Relaxed structures: Fm-3m LaSe(100) on Pmmn Cu3Sn(001)

5 cells of LaSe(100) on 4 of Cu3Sn(001), with [011] along [100]; the film is strained by +1.5% and −0.5% in the plane and +0.0% along its normal. The learned potential PET-MAD placed the film on the substrate, for up to three pairs of terminations. DFT then relaxed up to 6 Å on each side of the interface, with the rest of the substrate held and the rest of the film rigid, and the same atoms of each slab alone.

The interface (72 Cu, 20 La, 20 Se and 24 Sn atoms), relaxed in r2SCAN+rVV10:
136
Lattice="4.282 0 0 0 21.8378 0 0 0 38.4" pbc="T T F"
Sn 2.14 0.001 6.84
Sn 2.14 5.46 6.84
Sn 2.14 10.92 6.84
Sn 2.14 16.379 6.84
Cu 2.141 2.728 7.243
Cu 2.141 8.188 7.243
Cu 2.141 13.647 7.243
Cu 2.141 19.107 7.243
Cu 0.002 1.388 7.763
Cu 0 4.071 7.766
Cu 0.002 6.847 7.763
Cu 0 9.53 7.766
Cu 0.002 12.307 7.763
Cu 0 14.99 7.766
Cu 0.002 17.766 7.763
Cu 0 20.449 7.766
Cu 2.141 1.312 9.287
Cu 2.141 4.147 9.287
Cu 2.141 6.771 9.287
Cu 2.141 9.606 9.287
Cu 2.141 12.231 9.287
Cu 2.141 15.066 9.287
Cu 2.141 17.69 9.287
Cu 2.141 20.525 9.287
Cu 4.281 0.001 9.908
Cu 4.281 5.46 9.908
Cu 4.281 10.92 9.908
Cu 4.281 16.379 9.908
Sn 0.002 2.73 10.142
Sn 0.002 8.189 10.142
Sn 0.002 13.649 10.142
Sn 0.002 19.108 10.142
Sn 2.141 0 11.646
Sn 2.141 5.46 11.646
Sn 2.141 10.919 11.646
Sn 2.141 16.378 11.646
Cu 2.141 2.73 11.831
Cu 2.141 8.189 11.831
Cu 2.141 13.649 11.831
Cu 2.141 19.108 11.831
Cu 0 1.378 12.524
Cu 0 4.081 12.524
Cu 0 6.838 12.524
Cu 0 9.541 12.524
Cu 0 12.297 12.524
Cu 0 15 12.524
Cu 0 17.757 12.524
Cu 0 20.459 12.524
Cu 2.141 1.351 14.009
Cu 2.141 4.108 14.009
Cu 2.141 6.811 14.009
Cu 2.141 9.568 14.009
Cu 2.141 12.27 14.009
Cu 2.141 15.027 14.009
Cu 2.141 17.73 14.009
Cu 2.141 20.486 14.009
Cu 0 0.008 14.695
Cu 0 5.452 14.696
Cu 0 10.907 14.682
Cu 0 16.391 14.683
Sn 0 13.649 14.802
Sn 0 2.73 14.912
Sn 0 8.186 14.877
Sn 0 19.113 14.876
Sn 2.14 0.023 16.375
Sn 2.14 5.441 16.375
Sn 2.141 10.875 16.425
Sn 2.141 16.424 16.428
Cu 2.14 13.65 16.541
Cu 2.14 2.731 16.741
Cu 2.14 8.177 16.669
Cu 2.14 19.125 16.67
Cu 4.282 12.322 17.104
Cu 4.282 14.975 17.105
Cu 4.281 6.82 17.239
Cu 4.281 9.482 17.246
Cu 4.281 17.822 17.242
Cu 4.281 20.483 17.238
Cu 4.281 1.341 17.273
Cu 4.281 4.121 17.269
Cu 2.14 6.741 18.787
Cu 2.141 12.268 18.752
Cu 2.141 15.032 18.754
Cu 2.14 20.563 18.788
Cu 2.14 1.237 18.873
Cu 2.14 4.227 18.869
Cu 2.14 9.645 18.924
Cu 2.14 17.659 18.922
Cu 4.281 10.979 19.266
Cu 4.281 16.324 19.261
Sn 4.281 2.733 19.503
Cu 4.281 5.482 19.476
Sn 0 13.651 19.514
Cu 4.281 21.819 19.481
Sn 4.281 8.208 19.573
Sn 4.281 19.093 19.573
La 2.138 11.496 21.76
La 2.138 15.841 21.754
La 2.139 2.747 21.912
La 2.139 7.19 21.922
La 2.139 20.143 21.922
Se 4.28 0.465 22.434
Se 4.28 5.026 22.433
Se 4.278 13.67 22.53
Se 4.278 9.45 22.575
Se 4.279 17.887 22.576
Se 2.138 2.748 25.242
Se 2.138 7.131 25.268
Se 2.138 11.502 25.297
Se 2.138 15.835 25.297
Se 2.138 20.204 25.268
La 4.279 0.552 25.427
La 4.279 4.945 25.427
La 4.279 9.321 25.481
La 4.279 13.668 25.486
La 4.279 18.015 25.482
Se 4.278 0.565 28.419
Se 4.278 4.933 28.419
Se 4.278 9.3 28.419
Se 4.278 13.668 28.419
Se 4.278 18.035 28.419
La 2.138 2.749 28.457
La 2.138 7.117 28.457
La 2.138 11.484 28.457
La 2.138 15.852 28.457
La 2.138 20.219 28.457
La 4.277 0.568 31.315
La 4.277 4.935 31.315
La 4.277 9.303 31.315
La 4.277 13.671 31.315
La 4.277 18.038 31.315
Se 2.138 2.751 31.604
Se 2.138 7.118 31.604
Se 2.138 11.486 31.604
Se 2.138 15.854 31.604
Se 2.138 20.221 31.604

The strained slab of Fm-3m LaSe(100) alone (20 La and 20 Se atoms), relaxed in r2SCAN+rVV10:
40
Lattice="4.282 0 0 0 21.8378 0 0 0 22.4" pbc="T T F"
Se 4.276 0.569 6.504
Se 4.276 4.937 6.504
Se 4.276 9.305 6.504
Se 4.276 13.672 6.504
Se 4.276 18.04 6.504
La 2.135 2.753 6.816
La 2.135 7.12 6.816
La 2.135 11.488 6.816
La 2.135 15.856 6.816
La 2.135 20.223 6.816
La 4.277 0.567 9.647
La 4.277 4.935 9.647
La 4.277 9.302 9.647
La 4.277 13.67 9.647
La 4.277 18.038 9.647
Se 2.136 2.751 9.72
Se 2.136 7.119 9.72
Se 2.136 11.486 9.72
Se 2.136 15.854 9.72
Se 2.136 20.221 9.72
Se 4.277 0.565 12.687
La 2.136 2.749 12.725
Se 4.277 4.933 12.687
La 2.136 7.117 12.725
Se 4.277 9.301 12.687
La 2.136 11.485 12.725
Se 4.277 13.668 12.687
La 2.136 15.852 12.725
Se 4.277 18.036 12.687
La 2.136 20.22 12.725
La 4.276 0.568 15.582
La 4.276 4.936 15.582
La 4.276 9.303 15.582
La 4.276 13.671 15.582
La 4.276 18.038 15.582
Se 2.137 2.751 15.872
Se 2.137 7.119 15.872
Se 2.137 11.486 15.872
Se 2.137 15.854 15.872
Se 2.137 20.221 15.872
